Relaxed structures: Im-3m Li(110) on P-31m Ta2N(11-2-1)

6 cells of Li(110) on 1 of Ta2N(11-2-1), with [3-31] along [2-1-13]; the film is strained by +4.7% and −4.7% in the plane and −0.5% along its normal. The learned potential PET-MAD placed the film on the substrate, for up to three pairs of terminations. DFT then relaxed up to 6 Å on each side of the interface, with the rest of the substrate held and the rest of the film rigid, and the same atoms of each slab alone.

The interface (Li30N15Ta30), relaxed in r2SCAN+rVV10:
75
Lattice="7.2185 0 0 -1.4273 7.076 0 0 0 34.56" pbc="T T F"
N 4.205 0.494 6.802
N 6.146 2.866 6.797
Ta 1.016 3.058 6.845
Ta 2.999 5.482 6.848
Ta 6.331 0.732 6.945
Ta 2.052 0.359 7.144
Ta 5.851 5.004 7.143
Ta 4.027 2.621 7.22
N 2.494 3.872 8.107
Ta 4.319 0.408 9.095
Ta 6.248 2.764 9.09
Ta 0.988 5.1 9.057
N 2.18 0.165 9.229
N 6.062 4.912 9.228
Ta 2.003 2.311 9.453
Ta 3.925 4.654 9.454
Ta -1.385 7.043 9.459
N 5.793 1.171 10.438
Ta 2.39 0.013 11.407
Ta 4.321 2.372 11.407
Ta 6.251 4.73 11.407
N 2.182 2.153 11.592
N 4.112 4.511 11.592
Ta 0.043 1.934 11.778
Ta 1.974 4.293 11.777
Ta 3.904 6.651 11.778
N 0.504 5.495 12.755
Ta 2.379 2.002 13.729
Ta 4.3 4.347 13.729
Ta -0.969 6.7 13.739
N 0.238 1.755 13.933
N 4.118 6.495 13.931
Ta 5.32 1.554 14.111
Ta 0.068 3.901 14.09
Ta 1.98 6.238 14.09
N 3.824 2.777 15.098
Ta 2.312 4.018 16.015
Ta 0.43 1.627 16.054
Ta 4.28 6.334 16.051
Ta 3.298 1.116 16.297
Ta 5.349 3.615 16.299
N 0.23 3.765 16.301
N 2.145 6.106 16.301
Ta -0.022 5.924 16.413
N 7.126 0.069 17.318
Li 5.747 1.212 18.208
Li 0.417 3.632 18.282
Li 2.318 5.971 18.281
Li 3.448 3.04 18.548
Li 1.282 0.703 18.602
Li 5.332 5.648 18.593
Li 3.77 0.86 20.585
Li 5.746 3.273 20.595
Li 0.421 5.625 20.608
Li 1.413 2.549 20.925
Li 3.344 4.911 20.904
Li 6.65 0.221 21.052
Li 1.694 0.667 23.291
Li 6.268 1.847 23.291
Li 3.624 3.026 23.291
Li 0.98 4.205 23.291
Li 5.554 5.385 23.291
Li 2.91 6.564 23.291
Li 6.622 0.079 25.679
Li 3.978 1.258 25.679
Li 1.333 2.438 25.679
Li 5.908 3.617 25.679
Li 3.264 4.796 25.679
Li 0.62 5.976 25.679
Li 1.683 0.67 28.006
Li 6.257 1.849 28.006
Li 3.613 3.028 28.006
Li 0.969 4.208 28.006
Li 5.543 5.387 28.006
Li 2.899 6.566 28.006

The strained slab of Im-3m Li(110) alone (Li30), relaxed in r2SCAN+rVV10:
30
Lattice="7.2185 0 0 -1.4273 7.076 0 0 0 23.04" pbc="T T F"
Li 1.628 0.672 6.657
Li 6.202 1.851 6.657
Li 3.558 3.031 6.657
Li 0.914 4.21 6.657
Li 5.489 5.389 6.657
Li 2.844 6.569 6.657
Li 6.564 0.082 9.08
Li 3.92 1.261 9.08
Li 1.276 2.441 9.08
Li 5.85 3.62 9.08
Li 3.206 4.799 9.08
Li 0.562 5.979 9.08
Li 1.636 0.671 11.515
Li 6.211 1.85 11.515
Li 3.567 3.029 11.515
Li 0.922 4.209 11.515
Li 5.497 5.388 11.515
Li 2.853 6.567 11.515
Li 6.564 0.082 13.903
Li 3.92 1.261 13.903
Li 1.276 2.441 13.903
Li 5.851 3.62 13.903
Li 3.207 4.799 13.903
Li 0.562 5.979 13.903
Li 1.625 0.673 16.231
Li 6.2 1.852 16.231
Li 3.556 3.032 16.231
Li 0.912 4.211 16.231
Li 5.486 5.39 16.231
Li 2.842 6.57 16.231

The interface (Li30N15Ta30), relaxed in r2SCAN+rVV10:
75
Lattice="7.2185 0 0 -1.4273 7.076 0 0 0 35.84" pbc="T T F"
N -0.886 6.639 7.005
N 4.2 0.532 7.796
Ta 6.345 0.719 7.816
N 6.107 2.861 7.795
Ta 0.98 3.062 7.941
Ta 2.986 5.516 7.946
Ta 2.053 0.318 8.093
Ta 5.898 5.008 8.091
Ta 4.012 2.632 8.237
N 2.489 3.873 9.143
Ta 0.961 5.123 10.041
Ta 4.31 0.427 10.107
Ta 6.229 2.77 10.105
N 2.176 0.179 10.256
N 6.049 4.912 10.256
Ta -1.396 7.052 10.45
Ta 1.995 2.3 10.459
Ta 3.935 4.662 10.459
N 5.793 1.172 11.452
Ta 2.39 0.013 12.421
Ta 4.321 2.372 12.422
Ta 6.251 4.73 12.421
N 2.18 2.147 12.616
N 4.119 4.516 12.617
Ta 0.042 1.927 12.797
Ta 1.988 4.284 12.792
Ta 3.913 6.655 12.797
N 0.513 5.489 13.768
Ta 2.381 2.001 14.75
Ta -0.974 6.707 14.707
Ta 4.304 4.348 14.751
N 0.227 1.755 14.951
N 4.118 6.508 14.952
Ta 5.303 1.569 15.133
Ta 0.044 3.902 15.102
Ta 1.978 6.262 15.102
N 3.815 2.785 16.147
Ta 0.453 1.648 17.024
Ta 2.295 4.035 17.029
Ta 4.268 6.314 17.026
N 0.197 3.777 17.329
Ta -0.032 5.931 17.333
N 2.127 6.136 17.33
Ta 3.298 1.147 17.373
Ta 5.317 3.609 17.378
Li 5.634 1.305 19.326
Li 0.41 3.635 19.303
Li 2.317 5.969 19.303
Li 3.353 3.079 19.6
Li 1.33 0.704 19.652
Li 5.274 5.513 19.661
Li 3.741 0.859 21.674
Li 5.703 3.253 21.684
Li 0.401 5.597 21.686
Li 1.348 2.515 21.973
Li 3.274 4.867 21.963
Li 6.615 0.163 22.055
Li 1.656 0.633 24.332
Li 6.23 1.813 24.332
Li 3.586 2.992 24.332
Li 0.942 4.171 24.332
Li 5.517 5.351 24.332
Li 2.873 6.53 24.332
Li 6.584 0.045 26.72
Li 3.94 1.224 26.72
Li 1.296 2.403 26.72
Li 5.87 3.583 26.72
Li 3.226 4.762 26.72
Li 0.582 5.941 26.72
Li 1.645 0.636 29.048
Li 6.219 1.815 29.048
Li 3.575 2.994 29.048
Li 0.931 4.174 29.048
Li 5.506 5.353 29.048
Li 2.862 6.532 29.048
